Relaxed structures: Fm-3m MgO(100) on Pmn21 Cu2ZnSiS4(010)

10 cells of MgO(100) on 2 of Cu2ZnSiS4(010), with [011] along [001]; the film is strained by +3.0% and −1.6% in the plane and −0.2% along its normal. The learned potential PET-MAD placed the film on the substrate, for up to three pairs of terminations. DFT then relaxed up to 6 Å on each side of the interface, with the rest of the substrate held and the rest of the film rigid, and the same atoms of each slab alone.

The strained slab of Fm-3m MgO(100) alone (90 Mg and 90 O atoms), relaxed in r2SCAN+rVV10:
180
Lattice="6.0986 0 0 0 14.566 0 0 0 30.24" pbc="T T F"
O 2.096 1.435 6.737
O 5.145 1.435 6.737
O 2.096 4.348 6.737
O 5.145 4.348 6.737
O 2.096 7.261 6.737
O 5.145 7.261 6.737
O 2.096 10.174 6.737
O 5.145 10.174 6.737
O 2.096 13.088 6.737
O 5.145 13.088 6.737
Mg 0.571 2.891 6.779
Mg 3.62 2.891 6.779
Mg 0.571 5.805 6.779
Mg 3.62 5.805 6.779
Mg 0.571 8.718 6.779
Mg 3.62 8.718 6.779
Mg 0.571 11.631 6.779
Mg 3.62 11.631 6.779
Mg 0.571 14.544 6.779
Mg 3.62 14.544 6.779
Mg 2.096 1.435 8.847
Mg 5.145 1.435 8.847
Mg 2.096 4.348 8.847
Mg 5.145 4.348 8.847
Mg 2.096 7.261 8.847
Mg 5.145 7.261 8.847
Mg 2.096 10.174 8.847
Mg 5.145 10.174 8.847
Mg 2.096 13.088 8.847
Mg 5.145 13.088 8.847
O 0.571 2.891 8.855
O 3.621 2.891 8.855
O 0.571 5.805 8.855
O 3.621 5.805 8.855
O 0.571 8.718 8.855
O 3.621 8.718 8.855
O 0.571 11.631 8.855
O 3.621 11.631 8.855
O 0.571 14.544 8.855
O 3.621 14.544 8.855
O 2.096 1.435 10.942
O 5.145 1.435 10.942
Mg 0.571 2.891 10.943
Mg 3.621 2.891 10.943
O 2.096 4.348 10.942
O 5.145 4.348 10.942
Mg 0.571 5.805 10.943
Mg 3.621 5.805 10.943
O 2.096 7.261 10.942
O 5.145 7.261 10.942
Mg 0.571 8.718 10.943
Mg 3.621 8.718 10.943
O 2.096 10.174 10.942
O 5.145 10.174 10.942
Mg 0.571 11.631 10.943
Mg 3.621 11.631 10.943
O 2.096 13.088 10.942
O 5.145 13.088 10.942
Mg 0.571 14.544 10.943
Mg 3.621 14.544 10.943
Mg 2.096 1.435 13.033
Mg 5.145 1.435 13.033
O 0.572 2.891 13.033
O 3.621 2.891 13.033
Mg 2.096 4.348 13.033
Mg 5.145 4.348 13.033
O 0.572 5.805 13.033
O 3.621 5.805 13.033
Mg 2.096 7.261 13.033
Mg 5.145 7.261 13.033
O 0.572 8.718 13.033
O 3.621 8.718 13.033
Mg 2.096 10.174 13.033
Mg 5.145 10.174 13.033
O 0.572 11.631 13.033
O 3.621 11.631 13.033
Mg 2.096 13.088 13.033
Mg 5.145 13.088 13.033
O 0.572 14.544 13.033
O 3.621 14.544 13.033
O 2.096 1.435 15.12
O 5.145 1.435 15.12
Mg 0.572 2.891 15.12
Mg 3.621 2.891 15.12
O 2.096 4.348 15.12
O 5.145 4.348 15.12
Mg 0.572 5.805 15.12
Mg 3.621 5.805 15.12
O 2.096 7.261 15.12
O 5.145 7.261 15.12
Mg 0.572 8.718 15.12
Mg 3.621 8.718 15.12
O 2.096 10.174 15.12
O 5.145 10.174 15.12
Mg 0.572 11.631 15.12
Mg 3.621 11.631 15.12
O 2.096 13.088 15.12
O 5.145 13.088 15.12
Mg 0.572 14.544 15.12
Mg 3.621 14.544 15.12
Mg 2.096 1.435 17.208
Mg 5.145 1.435 17.208
O 0.572 2.891 17.208
O 3.621 2.891 17.208
Mg 2.096 4.348 17.208
Mg 5.145 4.348 17.208
O 0.572 5.805 17.208
O 3.621 5.805 17.208
Mg 2.096 7.261 17.208
Mg 5.145 7.261 17.208
O 0.572 8.718 17.208
O 3.621 8.718 17.208
Mg 2.096 10.174 17.208
Mg 5.145 10.174 17.208
O 0.572 11.631 17.208
O 3.621 11.631 17.208
Mg 2.096 13.088 17.208
Mg 5.145 13.088 17.208
O 0.572 14.544 17.208
O 3.621 14.544 17.208
O 2.094 1.434 19.28
O 5.144 1.434 19.28
Mg 0.569 2.891 19.297
Mg 3.618 2.891 19.297
O 2.094 4.348 19.28
O 5.144 4.348 19.28
Mg 0.569 5.804 19.297
Mg 3.618 5.804 19.297
O 2.094 7.261 19.28
O 5.144 7.261 19.28
Mg 0.569 8.717 19.297
Mg 3.618 8.717 19.297
O 2.094 10.174 19.28
O 5.144 10.174 19.28
Mg 0.569 11.631 19.297
Mg 3.618 11.631 19.297
O 2.094 13.087 19.28
O 5.144 13.087 19.28
Mg 0.569 14.544 19.297
Mg 3.618 14.544 19.297
Mg 2.094 1.435 21.383
Mg 5.143 1.435 21.383
O 0.569 2.891 21.365
O 3.618 2.891 21.365
Mg 2.094 4.348 21.383
Mg 5.143 4.348 21.383
O 0.569 5.804 21.365
O 3.618 5.804 21.365
Mg 2.094 7.261 21.383
Mg 5.143 7.261 21.383
O 0.569 8.717 21.365
O 3.618 8.717 21.365
Mg 2.094 10.174 21.383
Mg 5.143 10.174 21.383
O 0.569 11.631 21.365
O 3.618 11.631 21.365
Mg 2.094 13.088 21.383
Mg 5.143 13.088 21.383
O 0.569 14.544 21.365
O 3.618 14.544 21.365
O 2.094 1.435 23.48
O 5.144 1.435 23.48
Mg 0.569 2.891 23.461
Mg 3.618 2.891 23.461
O 2.094 4.348 23.48
O 5.144 4.348 23.48
Mg 0.569 5.804 23.461
Mg 3.618 5.804 23.461
O 2.094 7.261 23.48
O 5.144 7.261 23.48
Mg 0.569 8.718 23.461
Mg 3.618 8.718 23.461
O 2.094 10.174 23.48
O 5.144 10.174 23.48
Mg 0.569 11.631 23.461
Mg 3.618 11.631 23.461
O 2.094 13.088 23.48
O 5.144 13.088 23.48
Mg 0.569 14.544 23.461
Mg 3.618 14.544 23.461
